Relaxed crystal structures

ZrMoO4 (I41/amd), relaxed in r2SCAN+rVV10:
{"group": "I4_1/amd", "origin": 2, "cell": {"a": 4.999, "c": 10.001}, "sites": [["Zr", "4a", 0, 0.75, 0.125], ["Mo", "4b", 0, 0.25, 0.375], ["O", "16f", 0.2569, 0, 0]]}

ZrMoO4 (P2/c), relaxed in r2SCAN+rVV10:
{"group": "P2/c", "cell": {"a": 4.787, "b": 5.653, "c": 5.286, "beta": 93.08}, "sites": [["Mo", "2e", 0, 0.1592, 0.25], ["Zr", "2f", 0.5, 0.6789, 0.25], ["O", "4g", 0.2201, 0.8906, 0.4244], ["O", "4g", 0.2711, 0.3848, 0.4091]]}

ZrMoO4 (P-1), relaxed in r2SCAN+rVV10:
{"group": "P-1", "cell": {"a": 4.984, "b": 5.419, "c": 5.132, "alpha": 96.46, "beta": 98.1, "gamma": 88.73}, "sites": [["Mo", "2i", -0.0015, 0.1409, 0.199], ["Zr", "2i", 0.5134, 0.7016, 0.294], ["O", "2i", 0.2388, 0.9422, 0.4658], ["O", "2i", 0.7557, 0.8511, 0.061], ["O", "2i", 0.2575, 0.42, 0.386], ["O", "2i", 0.7218, 0.3668, 0.0928]]}
